Relaxed point defects in DyScS3 (Pnma)

Each is one defect in a periodic cell, named by the atoms that it adds and removes. Nearby atoms may have rearranged, and its site needn't be the most stable one. Unless it was free, the lattice is the bulk crystal's, which may come from another functional.

S in place of one Dy atom (Dy15S49Sc16, charge +1), relaxed in r2SCAN+rVV10:
80
Lattice="0 0 12.668 -6.9903 -9.4556 6.334 6.9903 -9.4556 6.334" pbc="T T T"
Sc -0.017 -4.712 3.192
S 0.313 -2.322 4.082
S 2.209 -5.398 4.272
S -1.276 -5.398 5.234
Dy 0.709 -7.097 6.108
Sc -3.481 -4.733 6.291
Dy -0.66 -2.495 6.615
S -3.811 -7.088 7.231
S 3.198 -7.096 7.182
S -5.717 -10.115 7.362
S 1.317 -10.012 7.445
S 1.313 -4.186 7.441
S -2.173 -10.081 8.363
S -2.17 -4.094 8.362
S 4.825 -10.023 8.452
S -0.321 -7.097 8.62
Dy 2.813 -11.734 9.228
Dy -4.172 -11.704 9.324
Sc -6.834 -9.406 9.448
Sc 0.023 -14.042 9.483
Sc -0.004 -9.439 9.532
Sc -0.003 -4.755 9.53
Sc 0.029 -0.154 9.499
Dy 4.145 -7.099 9.623
Dy -2.782 -7.097 9.764
S 0.374 -11.786 10.471
S -4.627 -8.975 10.464
S 0.378 -2.406 10.476
S 2.194 -14.86 10.565
S 2.243 -8.799 10.623
S 2.243 -5.397 10.622
S -1.278 -14.914 11.441
S -1.275 -8.818 11.609
S -1.277 -5.39 11.596
S 3.901 -11.769 11.721
S 5.733 -8.702 11.669
S -3.147 -11.835 11.815
Dy 0.733 -16.54 12.392
Dy 0.68 -7.103 12.411
Sc -3.457 -14.195 12.636
Sc -3.57 -9.396 12.701
Sc 3.414 -9.505 12.755
Sc 3.404 -4.671 12.75
Dy -0.727 -11.77 12.969
Dy -0.726 -2.398 12.975
S -3.917 -7.094 13.549
S 3.172 -7.089 13.58
S 1.268 -13.524 13.691
S -5.684 -10.279 13.81
S 1.293 -10.159 13.818
S 1.287 -4.019 13.824
S 4.801 -10.18 14.732
S -2.165 -13.628 14.775
S -2.234 -10.128 14.759
S -2.229 -4.063 14.752
S -0.318 -16.551 14.919
S -0.3 -7.094 14.929
Dy -4.178 -11.928 15.555
Dy 2.816 -11.936 15.665
Sc 0.154 -14.236 15.776
Sc -0.021 -9.474 15.859
Dy -2.817 -7.086 15.959
Dy 4.12 -7.113 16.089
S 0.303 -11.865 16.741
S 2.366 -14.666 16.786
S -4.811 -8.753 16.907
S 2.202 -8.813 16.946
S 5.723 -8.748 17.805
S -1.279 -8.787 17.907
S -1.27 -14.944 17.991
S -3.1 -11.862 18.053
S 3.85 -11.815 18.148
S -0.207 -16.537 18.866
Sc 3.422 -14.251 19.028
Sc 3.535 -9.456 18.982
Sc -3.487 -9.442 18.955
Dy -0.669 -11.678 19.276
S 1.299 -13.369 20.132
S -0.404 -16.542 20.939
S -2.185 -13.442 21.045

S in place of one Dy atom (Dy15S49Sc16, charge +3), loosely relaxed in r2SCAN+rVV10:
80
Lattice="0 0 12.668 -6.9903 -9.4556 6.334 6.9903 -9.4556 6.334" pbc="T T T"
Sc -0.047 -4.616 3.128
S 2.214 -5.31 4.174
S 0.264 -2.255 4.152
S -1.298 -5.298 5.218
Dy 0.678 -6.981 5.922
Dy -0.616 -2.529 6.738
S 3.136 -7.173 6.996
S -3.814 -7.081 7.085
S 1.321 -4.247 7.439
S 1.444 -10.641 7.488
S -5.716 -10.118 7.475
S -2.229 -10.067 8.382
S 4.786 -10.003 8.447
S -2.18 -4.183 8.435
S -0.243 -7.253 8.49
Dy -4.221 -11.755 9.312
Dy 4.082 -7.181 9.47
Sc 0.036 -4.905 9.518
Sc 0.026 -0.205 9.545
Dy 2.972 -11.764 9.585
Sc -0.048 -9.552 9.61
Dy -2.764 -7.123 9.613
S 0.377 -2.501 10.404
S 2.307 -14.645 10.491
S 0.375 -11.839 10.539
S -4.636 -8.908 10.452
S 2.226 -8.914 10.592
S 2.17 -5.577 10.646
S -1.305 -14.793 11.406
S -1.332 -8.816 11.581
S 5.669 -8.132 11.57
S -1.298 -5.529 11.572
S -3.169 -11.831 11.808
S 3.934 -11.72 11.994
Dy 0.711 -16.417 12.258
Dy 0.669 -7.206 12.5
Sc -3.416 -4.636 12.523
Sc -3.465 -14.201 12.603
Sc -3.611 -9.478 12.618
Sc 3.495 -14.148 12.693
Sc 3.512 -9.348 12.75
Sc 3.428 -4.786 12.656
Dy -0.644 -2.317 12.934
Dy -0.737 -11.819 13.017
S 1.243 -13.58 13.726
S 3.1 -7.071 13.733
S -3.983 -6.991 13.727
S -5.706 -10.21 13.797
S 1.285 -10.094 13.767
S 1.298 -4.03 13.773
S -2.19 -3.938 14.645
S -0.355 -16.572 14.722
S -2.218 -13.666 14.746
S -2.264 -10.108 14.711
S 4.816 -10.125 14.747
S -0.441 -7.077 14.987
Dy -4.189 -11.92 15.45
Dy 2.768 -11.93 15.544
Sc 0.068 -14.374 15.818
Sc -0.051 -9.508 15.818
Sc 0.083 -18.764 15.873
Dy 4.106 -7.138 16.192
Dy -2.785 -7.085 16.308
S 0.254 -11.928 16.69
S 2.32 -14.749 16.839
S -4.8 -8.769 16.929
S 2.139 -8.847 16.974
S -1.387 -15.496 17.832
S 3.971 -11.797 17.949
S 5.758 -8.769 17.867
S -3.268 -11.902 17.988
S -1.257 -8.881 17.977
Sc 3.592 -9.52 18.938
Sc -3.601 -9.482 18.989
Dy -0.932 -11.569 19.111
S 0.989 -15.902 19.863
S 1.385 -12.791 20.056
S -2.106 -13.427 20.872
S -0.111 -16.558 21.484
Sc 0.035 -14.047 22.058

S in place of one Dy atom (Dy15S49Sc16, charge -1), relaxed in r2SCAN+rVV10:
80
Lattice="0 0 12.668 -6.9903 -9.4556 6.334 6.9903 -9.4556 6.334" pbc="T T T"
S 0.329 -2.379 4.059
S 2.205 -5.446 4.246
S -1.282 -5.409 5.22
Dy 0.723 -7.102 6.126
Sc 3.507 -9.412 6.306
Sc 3.503 -4.772 6.305
Dy -0.697 -2.339 6.555
S -3.795 -7.093 7.248
S 3.179 -7.09 7.289
S -5.743 -10.096 7.4
S 1.26 -10.013 7.387
S 1.261 -4.152 7.392
S -2.151 -10.167 8.336
S 4.824 -10.075 8.343
S -2.15 -4.005 8.334
S -0.371 -7.089 8.612
Dy -4.203 -11.745 9.242
Dy 2.818 -11.668 9.252
Sc 0.024 -14.055 9.536
Sc -0.024 -9.446 9.506
Sc -0.019 -4.732 9.503
Sc 0.027 -0.121 9.539
Dy -2.814 -7.087 9.782
Dy 4.258 -7.102 9.822
S -4.623 -8.991 10.434
S 0.365 -11.768 10.49
S 0.368 -2.408 10.488
S 2.204 -14.856 10.624
S 2.201 -8.798 10.583
S 2.204 -5.395 10.578
S -1.288 -14.914 11.479
S -1.321 -8.782 11.59
S 5.66 -8.837 11.561
S -1.32 -5.389 11.585
S -3.13 -11.871 11.732
S 3.819 -11.836 11.755
Dy 0.725 -16.543 12.433
Dy 0.689 -7.09 12.381
Sc -3.586 -9.544 12.622
Sc 3.535 -9.458 12.644
Sc 3.487 -14.177 12.675
Dy -0.711 -11.8 12.992
Dy -0.717 -2.392 12.986
S -3.978 -7.096 13.585
S 3.133 -7.092 13.563
S 1.25 -13.553 13.744
S 1.3 -10.132 13.78
S 1.3 -4.058 13.783
S -5.637 -10.309 13.876
S -2.17 -13.563 14.679
S -2.244 -10.145 14.724
S -2.247 -4.043 14.733
S 4.784 -10.099 14.755
S -0.461 -7.094 14.838
S -0.318 -16.552 14.916
Dy -4.175 -11.964 15.576
Dy 2.783 -11.897 15.58
Sc -0.012 -9.45 15.807
Sc -0.012 -4.735 15.808
Sc 0.034 -18.86 15.915
Sc 0.026 -14.24 15.916
Dy 4.188 -7.095 16.008
Dy -2.796 -7.083 16.195
S 0.319 -11.808 16.726
S 2.363 -14.652 16.774
S 2.201 -8.749 16.909
S -4.787 -8.771 16.956
S 5.706 -8.72 17.822
S -1.335 -14.836 17.887
S -1.288 -8.781 17.89
S -3.17 -11.809 18.083
S 3.855 -11.772 18.07
Sc -3.453 -14.185 18.97
Sc 3.393 -14.103 18.965
Sc -3.511 -9.466 19.005
Dy -0.699 -11.816 19.224
S 0.944 -16.528 19.437
S 1.354 -13.305 20.218
S -2.205 -13.53 21.074
S -0.066 -16.544 21.225

S in place of one Dy atom (Dy15S49Sc16, charge -3), loosely relaxed in r2SCAN+rVV10:
80
Lattice="0 0 12.668 -6.9903 -9.4556 6.334 6.9903 -9.4556 6.334" pbc="T T T"
S 0.29 -2.363 4.072
S 2.183 -5.398 4.253
S -1.255 -5.312 5.299
Dy 0.72 -7.096 6.085
Sc 3.473 -4.719 6.32
Dy -0.718 -2.332 6.574
S -3.804 -7.091 7.129
S 3.152 -7.09 7.25
S -5.779 -10.144 7.388
S 1.255 -10.062 7.421
S 1.253 -4.115 7.422
S -2.165 -10.197 8.334
S -2.165 -3.98 8.328
S 4.765 -10.053 8.4
S -0.427 -7.092 8.554
Dy 2.774 -11.746 9.205
Dy -4.229 -11.784 9.277
Sc -0.034 -9.449 9.509
Sc -0.032 -4.734 9.507
Dy -2.881 -7.09 9.744
Dy 4.256 -7.095 9.773
S -4.578 -9.142 10.281
S 0.326 -11.802 10.428
S 0.321 -2.378 10.426
S 2.2 -14.821 10.616
S 2.169 -8.752 10.606
S 2.172 -5.433 10.601
S -1.334 -8.77 11.544
S -1.338 -5.416 11.534
S -1.312 -14.806 11.574
S 5.675 -8.779 11.565
S 3.803 -11.797 11.727
S -3.209 -11.811 11.781
Dy 0.67 -16.547 12.314
Dy 0.663 -7.093 12.451
Sc 3.533 -9.413 12.636
Sc -3.623 -9.314 12.647
Sc 3.426 -14.096 12.698
S -4.871 -7.091 12.712
Dy -0.769 -11.824 12.923
Dy -0.774 -2.355 12.922
S 3.101 -7.09 13.636
S 1.211 -13.497 13.725
S 1.25 -10.098 13.745
S 1.249 -4.084 13.748
S -5.677 -10.241 13.832
S -3.167 -7.09 13.906
S -2.225 -13.579 14.73
S -2.222 -10.206 14.694
S 4.755 -10.116 14.737
S -2.218 -3.971 14.691
S -0.299 -16.549 14.865
S -0.455 -7.092 14.997
Dy -4.219 -11.894 15.542
Dy 2.761 -11.859 15.608
Sc -0.051 -9.493 15.799
Sc 6.973 -9.437 15.794
Sc -0.053 -4.692 15.801
Sc 0.025 -18.853 15.912
Sc 0.021 -14.239 15.912
Dy 4.226 -7.093 16.113
S 2.406 -14.502 16.617
Dy -2.76 -7.096 16.56
S 0.286 -11.82 16.738
S 2.178 -8.788 16.921
S -4.794 -8.821 16.952
S -1.323 -14.875 17.889
S 5.679 -8.831 17.914
S -1.258 -8.877 17.975
S -3.186 -11.841 18.061
S 3.777 -11.827 18.114
Sc 3.364 -14.322 18.982
Sc -3.458 -14.223 18.966
Sc -3.568 -9.543 19.037
Sc 3.474 -9.462 18.989
Dy -0.719 -11.836 19.241
S 1.309 -13.393 20.17
S -2.235 -13.516 21.062
S -0.319 -16.547 21.391
Sc -0.019 -14.2 22.129

S in place of one Dy atom (Dy15S49Sc16, charge -5), relaxed in r2SCAN+rVV10:
80
Lattice="0 0 12.668 -6.9903 -9.4556 6.334 6.9903 -9.4556 6.334" pbc="T T T"
S 0.275 -2.395 4.054
S 2.206 -5.401 4.265
S -1.255 -5.329 5.329
Dy 0.697 -7.11 6.142
Sc -3.576 -9.55 6.415
Dy -0.706 -2.302 6.543
S -3.852 -7.096 7.197
S 3.145 -7.094 7.279
S -5.794 -10.237 7.376
S 1.249 -10.054 7.427
S 1.249 -4.12 7.433
S -2.136 -10.312 8.311
S -2.132 -3.86 8.301
S 4.798 -10.093 8.396
S -0.509 -7.091 8.584
Dy 2.782 -11.766 9.18
Dy -4.216 -11.941 9.298
Sc -0.078 -9.441 9.519
Sc -0.079 -4.737 9.516
Sc -6.874 -9.398 9.58
Dy -3.1 -7.099 9.835
Dy 4.277 -7.078 9.777
S -4.481 -9.424 10.192
S 0.335 -11.797 10.442
S 0.328 -2.377 10.443
S 2.157 -8.738 10.584
S 2.158 -5.439 10.583
S 2.192 -14.806 10.674
S 5.673 -8.799 11.534
S -1.312 -14.815 11.567
S -1.356 -8.775 11.581
S -1.35 -5.397 11.581
S 3.796 -11.802 11.717
S -4.997 -7.088 11.731
S -3.224 -11.83 11.831
Dy 0.676 -16.539 12.297
Dy 0.641 -7.091 12.489
Sc 3.523 -9.413 12.592
Sc 3.525 -4.776 12.595
Sc -3.502 -14.17 12.674
Sc 3.426 -14.097 12.742
Sc -3.743 -9.097 12.66
Sc -3.747 -5.086 12.66
Dy -0.804 -11.757 12.941
Dy -0.81 -2.464 12.946
S 3.13 -7.095 13.593
S 1.198 -13.432 13.72
S 1.242 -10.044 13.735
S 1.246 -4.161 13.748
S -5.695 -10.225 13.834
S -3.551 -7.097 14.129
S -2.199 -13.572 14.743
S -2.251 -10.143 14.711
S 4.782 -10.033 14.707
S -2.253 -4.06 14.723
S -0.288 -16.555 14.846
S -0.336 -7.099 15.043
Dy -4.212 -11.886 15.519
Dy 2.784 -11.692 15.633
Sc -0.072 -9.469 15.813
Sc -0.075 -4.73 15.826
Sc 0.135 -14.262 15.931
Dy 4.257 -7.09 16.073
S 2.533 -14.217 16.52
Dy -2.755 -7.094 16.494
S 0.273 -11.802 16.716
S 2.204 -8.799 16.924
S -4.803 -8.825 17.014
S -1.314 -14.851 17.875
S 5.673 -8.798 17.902
S -1.263 -8.875 17.994
S -3.196 -11.842 18.054
S 3.764 -11.813 18.169
Sc 3.497 -9.471 19.002
Dy -0.71 -11.863 19.207
S 1.289 -13.407 20.166
S -2.221 -13.6 21.041
S -0.259 -16.543 21.381
Sc 0.004 -18.885 22.15
Sc 0.001 -14.202 22.147

S in place of one Dy atom (Dy15S49Sc16, charge +2, atomic moments summing to 0.7 μB), relaxed in r2SCAN+rVV10:
80
Lattice="0 0 12.668 -6.9903 -9.4556 6.334 6.9903 -9.4556 6.334" pbc="T T T"
Sc -0.061 -4.661 3.139
S 0.267 -2.264 4.086
S 2.174 -5.319 4.221
S -1.263 -5.327 5.261
Dy 0.697 -7.082 6.036
Dy -0.657 -2.545 6.641
S 3.207 -7.089 6.981
S -3.771 -7.1 7.089
S -5.724 -10.102 7.427
S 1.332 -10.042 7.465
S 1.318 -4.192 7.477
S -2.2 -10.104 8.403
S 4.787 -9.965 8.401
S -2.202 -4.122 8.402
S -0.321 -7.112 8.552
Dy -4.227 -11.764 9.272
Dy 2.842 -11.675 9.281
Sc 0.018 -13.997 9.535
Dy 4.071 -7.116 9.469
Sc 0.022 -0.205 9.517
Sc -0.019 -9.421 9.551
Sc -0.009 -4.796 9.554
Dy -2.796 -7.095 9.663
S 0.386 -11.753 10.5
S -4.656 -8.915 10.469
S 0.37 -2.451 10.493
S 2.236 -14.794 10.566
S 2.204 -8.788 10.619
S 2.187 -5.458 10.634
S -1.267 -14.831 11.501
S 5.653 -8.141 11.546
S -1.339 -8.763 11.592
S -1.333 -5.455 11.591
S -3.11 -11.842 11.724
S 3.914 -11.728 11.755
Dy 0.737 -16.546 12.296
Dy 0.654 -7.121 12.475
Sc -3.496 -14.152 12.627
Sc -3.574 -9.545 12.603
Sc 3.478 -14.125 12.66
Sc 3.478 -9.409 12.701
Sc 3.46 -4.794 12.693
Dy -0.712 -11.839 12.986
Dy -0.702 -2.341 12.986
S -3.924 -7.087 13.731
S 3.094 -7.101 13.704
S 1.27 -13.548 13.761
S -5.681 -10.289 13.795
S 1.289 -10.126 13.765
S 1.284 -4.058 13.774
S -2.236 -10.176 14.698
S 4.852 -10.18 14.653
S -2.235 -3.973 14.688
S -0.344 -16.546 14.752
S -2.212 -13.644 14.757
S -0.491 -7.09 14.948
Dy -4.178 -11.922 15.586
Dy 2.775 -11.9 15.578
Sc 0.082 -18.762 15.836
Sc 0.07 -14.33 15.833
Sc -0.043 -9.512 15.813
Dy 4.115 -7.033 16.157
Dy -2.775 -7.112 16.371
S 0.281 -11.911 16.74
S 2.324 -14.739 16.82
S -4.758 -8.877 16.916
S 2.175 -8.8 16.88
S 5.71 -8.744 17.785
S -1.367 -15.499 17.862
S -1.253 -8.874 17.95
S 3.898 -11.787 18.029
S -3.089 -11.936 18.071
Sc 3.458 -14.084 18.918
Sc 3.497 -9.47 18.924
Sc -3.516 -9.532 19.002
Dy -0.684 -11.632 19.279
S 1.049 -16.331 19.682
S 1.321 -13.307 20.128
S -2.151 -13.508 20.998
S -0.061 -16.567 21.368

S in place of one Dy atom (Dy15S49Sc16, charge -2, atomic moments summing to 0.7 μB), loosely relaxed in r2SCAN+rVV10:
80
Lattice="0 0 12.668 -6.9903 -9.4556 6.334 6.9903 -9.4556 6.334" pbc="T T T"
S 0.308 -2.361 4.071
S 2.187 -5.411 4.243
S -1.254 -5.338 5.273
Dy 0.734 -7.097 6.084
Sc 3.474 -4.734 6.313
Dy -0.721 -2.345 6.566
S -3.787 -7.089 7.12
S 3.165 -7.088 7.262
S -5.763 -10.122 7.41
S 1.26 -10.048 7.418
S 1.255 -4.123 7.413
S -2.173 -10.149 8.349
S -2.166 -4.013 8.331
S 4.781 -10.059 8.387
S -0.345 -7.091 8.569
Dy 2.786 -11.725 9.22
Dy -4.22 -11.759 9.267
Sc -0.02 -9.457 9.524
Sc -0.019 -4.723 9.514
Sc -0.01 -0.011 9.49
Dy -2.786 -7.095 9.67
Dy 4.256 -7.099 9.792
S -4.593 -9.011 10.344
S 0.336 -11.801 10.448
S 0.331 -2.378 10.45
S 2.211 -14.831 10.595
S 2.183 -8.765 10.607
S 2.193 -5.41 10.594
S -1.307 -14.833 11.547
S -1.343 -5.404 11.539
S -1.334 -8.78 11.558
S 5.691 -8.792 11.589
S 3.809 -11.803 11.733
S -3.196 -11.817 11.768
Dy 0.686 -16.537 12.348
Dy 0.665 -7.085 12.407
Sc -3.67 -9.402 12.647
Sc 3.536 -9.422 12.649
Sc 3.439 -14.11 12.675
Dy -0.757 -11.821 12.941
S -5.219 -7.094 12.941
Dy -0.763 -2.364 12.943
S 3.096 -7.09 13.618
S 1.225 -13.531 13.737
S 1.271 -10.13 13.759
S -3.342 -7.089 13.761
S 1.265 -4.064 13.757
S -5.682 -10.285 13.855
S -2.206 -13.576 14.713
S -2.239 -10.19 14.699
S -2.236 -3.995 14.696
S 4.757 -10.122 14.754
S -0.312 -16.553 14.874
S -0.486 -7.095 14.914
Dy -4.205 -11.925 15.56
Dy 2.77 -11.889 15.603
Sc -0.04 -9.49 15.79
Sc -0.043 -4.701 15.789
Sc 0.015 -18.849 15.922
Sc 0.013 -14.251 15.917
Dy 4.215 -7.097 16.075
Dy -2.737 -7.094 16.471
S 2.399 -14.626 16.667
S 0.301 -11.829 16.736
S -4.786 -8.799 16.941
S 2.18 -8.779 16.914
S -1.314 -14.875 17.903
S 5.688 -8.799 17.896
S -1.257 -8.857 17.95
S -3.182 -11.832 18.071
S 3.787 -11.821 18.107
Sc -3.45 -14.214 18.975
Sc 3.313 -14.245 18.975
Sc -3.56 -9.524 19.02
Sc 3.479 -9.445 18.985
Dy -0.722 -11.8 19.235
S 1.299 -13.347 20.18
S -2.227 -13.499 21.069
S -0.269 -16.547 21.343
Sc -0.012 -14.168 22.149

S in place of one Dy atom (Dy15S49Sc16, charge -4, atomic moments summing to 0.7 μB), loosely relaxed in r2SCAN+rVV10:
80
Lattice="0 0 12.668 -6.9903 -9.4556 6.334 6.9903 -9.4556 6.334" pbc="T T T"
S 0.28 -2.395 4.064
S 2.196 -5.41 4.261
S -1.271 -5.345 5.308
Dy 0.696 -7.104 6.136
Sc 3.477 -4.72 6.326
Sc -3.567 -9.53 6.399
Dy -0.718 -2.298 6.556
S -3.85 -7.094 7.221
S 3.144 -7.093 7.276
S -5.793 -10.206 7.372
S 1.242 -10.059 7.419
S 1.239 -4.118 7.421
S -2.149 -10.276 8.319
S -2.148 -3.899 8.312
S 4.779 -10.09 8.389
S -0.51 -7.093 8.589
Dy 2.771 -11.76 9.196
Dy -4.229 -11.876 9.275
Sc -0.065 -9.448 9.512
Sc -0.067 -4.735 9.508
Sc -6.94 -9.425 9.563
Dy 4.269 -7.088 9.785
Dy -3.024 -7.096 9.87
S -4.544 -9.313 10.218
S 0.324 -11.805 10.429
S 0.318 -2.375 10.43
S 2.163 -8.752 10.587
S 2.166 -5.429 10.581
S 2.193 -14.825 10.656
S 5.678 -8.801 11.548
S -1.316 -14.822 11.567
S -1.337 -8.783 11.578
S -1.339 -5.398 11.57
S 3.794 -11.807 11.724
S -3.218 -11.823 11.798
S -4.896 -7.093 12.087
Dy 0.671 -16.543 12.324
Dy 0.656 -7.091 12.471
Sc 3.525 -9.418 12.609
Sc 3.432 -14.115 12.727
Sc -3.667 -9.239 12.653
Dy -0.791 -11.773 12.925
Dy -0.796 -2.43 12.93
S 3.123 -7.094 13.596
S 1.197 -13.451 13.708
S 1.244 -10.065 13.741
S 1.243 -4.135 13.747
S -5.688 -10.221 13.835
S -3.402 -7.095 13.977
S -2.217 -13.562 14.728
S -2.245 -10.165 14.71
S 4.764 -10.06 14.726
S -2.243 -4.03 14.716
S -0.282 -16.553 14.882
S -0.369 -7.097 15.011
Dy -4.224 -11.889 15.534
Dy 2.764 -11.767 15.609
Sc -0.058 -9.463 15.812
Sc -0.061 -4.73 15.82
Sc 0.05 -14.218 15.899
Dy 4.252 -7.094 16.071
Dy -2.769 -7.097 16.466
S 2.447 -14.336 16.551
S 0.276 -11.796 16.728
S 2.192 -8.787 16.924
S -4.803 -8.813 16.994
S -1.314 -14.854 17.879
S 5.671 -8.804 17.906
S -1.276 -8.854 17.978
S -3.196 -11.836 18.058
S 3.769 -11.822 18.134
Sc -3.464 -14.224 18.94
Sc 3.317 -14.405 18.987
Sc 3.483 -9.467 18.992
Dy -0.718 -11.866 19.223
S 1.298 -13.414 20.171
S -2.229 -13.573 21.053
S -0.273 -16.547 21.351
Sc -0.007 -18.879 22.143
Sc -0.009 -14.213 22.141

S in place of one Sc atom (Dy16S49Sc15, charge +1), loosely relaxed in r2SCAN+rVV10:
80
Lattice="0 0 12.668 -6.9903 -9.4556 6.334 6.9903 -9.4556 6.334" pbc="T T T"
Sc 0 -4.671 3.231
S 0.278 -2.295 4.066
S 2.192 -5.416 4.312
S -1.276 -5.351 5.296
Dy 0.707 -7.09 6.098
Sc -3.482 -9.419 6.318
Sc 3.502 -4.769 6.348
Dy -0.701 -2.439 6.565
S -3.868 -7.088 7.267
S 3.166 -7.125 7.282
S 1.333 -10.113 7.442
S -5.83 -10.04 7.397
S 1.302 -4.089 7.458
S 4.965 -10.205 8.34
S -2.195 -10.085 8.38
S -2.253 -4.046 8.436
S -0.352 -7.07 8.591
Dy 2.767 -11.849 9.248
Dy -4.26 -11.67 9.301
S 6.775 -9.316 9.305
Sc -0.015 -14.17 9.516
Sc 0.007 -9.431 9.497
Sc -0.036 -4.709 9.503
Dy -2.805 -7.136 9.765
Dy 4.133 -6.898 9.804
S 0.346 -11.798 10.427
S 0.322 -2.329 10.39
S -4.778 -8.884 10.527
S 2.194 -14.838 10.629
S 2.213 -8.72 10.559
S 2.17 -5.287 10.669
S 5.676 -8.737 11.328
S -1.252 -14.852 11.606
S -1.286 -8.776 11.563
S -1.275 -5.359 11.603
S 3.816 -11.828 11.732
S -3.141 -11.866 11.768
Dy 0.733 -16.627 12.326
Dy 0.705 -7.085 12.417
Sc -3.496 -9.5 12.631
Sc 3.467 -9.475 12.595
Sc 3.468 -14.18 12.703
Sc -3.517 -4.77 12.705
Dy -0.694 -11.868 12.932
Dy -0.676 -2.492 12.877
S 3.199 -7.1 13.533
S -3.838 -7.138 13.582
S -5.72 -10.144 13.714
S 1.283 -10.116 13.738
S 1.273 -13.531 13.856
S 1.321 -4.034 13.851
S 4.814 -10.111 14.622
S -2.194 -10.196 14.705
S -2.204 -13.633 14.799
S -2.247 -4.13 14.783
S -0.403 -16.705 14.884
S -0.325 -7.068 14.924
Dy -4.206 -11.85 15.595
Dy 2.81 -11.73 15.59
Sc -0.022 -9.425 15.799
Sc 0.029 -14.098 15.961
Dy -2.781 -7.014 16.079
Dy 4.201 -7.041 16.058
S 0.358 -11.783 16.797
S -4.76 -8.79 16.891
S 2.233 -8.804 16.894
S 2.189 -14.92 16.974
S 5.672 -8.754 17.803
S -1.296 -8.746 17.874
S -1.248 -14.813 17.985
S -3.169 -11.792 18.116
S 3.822 -11.83 18.14
Dy 0.729 -16.639 18.708
Sc 3.52 -9.428 18.938
Sc -3.488 -14.144 19.078
Dy -0.707 -11.818 19.303
S 1.291 -13.502 20.14
S -2.244 -13.47 21.146
S -0.337 -16.524 21.206
Sc 0.006 -18.89 22.096

S in place of one Sc atom (Dy16S49Sc15, charge -1), loosely relaxed in r2SCAN+rVV10:
80
Lattice="0 0 12.668 -6.9903 -9.4556 6.334 6.9903 -9.4556 6.334" pbc="T T T"
Sc 0.044 -4.683 3.245
S 0.301 -2.395 4.064
S 2.193 -5.545 4.3
S -1.267 -5.367 5.3
Dy 0.697 -7.16 6.065
Sc 3.477 -4.751 6.281
Dy -0.68 -2.372 6.496
S 3.191 -7.156 7.162
S -3.809 -7.063 7.248
S -5.726 -9.96 7.321
S 1.281 -10.116 7.416
S 1.314 -4.068 7.448
S 4.733 -10.423 8.285
S -2.168 -10.016 8.373
S -2.225 -3.977 8.407
S -0.312 -7.063 8.579
Dy -4.359 -11.487 9.238
Dy 2.75 -11.961 9.251
Sc 0.063 -9.415 9.502
Sc -0.044 -4.69 9.478
S 5.88 -8.839 9.6
Dy 4.126 -6.723 9.598
Dy -2.79 -7.2 9.761
S 0.323 -11.802 10.399
S 0.327 -2.332 10.397
S 2.295 -8.664 10.547
S 2.176 -14.825 10.643
S -4.734 -8.873 10.586
S 2.152 -5.256 10.689
S -1.25 -14.902 11.595
S -1.22 -8.814 11.576
S -1.279 -5.423 11.552
S -3.129 -11.873 11.693
S 3.789 -11.807 11.745
S 5.855 -9.045 11.797
Dy 0.755 -16.687 12.402
Dy 0.721 -7.077 12.403
Sc -3.464 -9.52 12.605
Sc 3.454 -9.431 12.638
Sc 3.479 -14.154 12.711
Sc -3.472 -4.785 12.688
Dy -0.702 -11.867 12.901
Dy -0.589 -2.354 12.931
S -3.799 -7.148 13.59
S 3.153 -7.073 13.611
S 1.267 -10.111 13.716
S -5.648 -10.166 13.774
S 1.335 -3.991 13.848
S 1.292 -13.472 13.865
S -2.169 -10.227 14.685
S 4.795 -10.056 14.691
S -2.243 -13.585 14.754
S -2.239 -4.214 14.787
S -0.293 -16.413 14.916
S -0.314 -7.089 14.905
Dy -4.204 -11.839 15.597
Dy 2.795 -11.698 15.596
Sc -6.955 -9.444 15.787
Sc -0.038 -9.441 15.782
Sc 0.038 -14.108 15.961
Dy 4.218 -7.162 16.098
Dy -2.759 -6.961 16.089
S 0.354 -11.788 16.825
S -4.729 -8.756 16.848
S 2.235 -8.91 16.872
S 2.221 -14.927 16.963
S -1.308 -8.747 17.83
S -1.281 -14.932 17.944
S 5.702 -8.83 17.87
S 3.897 -11.896 18.068
S -3.107 -11.82 18.082
Dy 0.812 -16.649 18.699
Sc 3.496 -9.556 18.954
Sc -3.524 -9.45 18.962
Sc -3.469 -14.152 19.091
Dy -0.714 -11.803 19.334
S 1.28 -13.548 20.106
S -2.248 -13.404 21.137
S -0.335 -16.539 21.203
Sc -0.051 -14.191 22.168
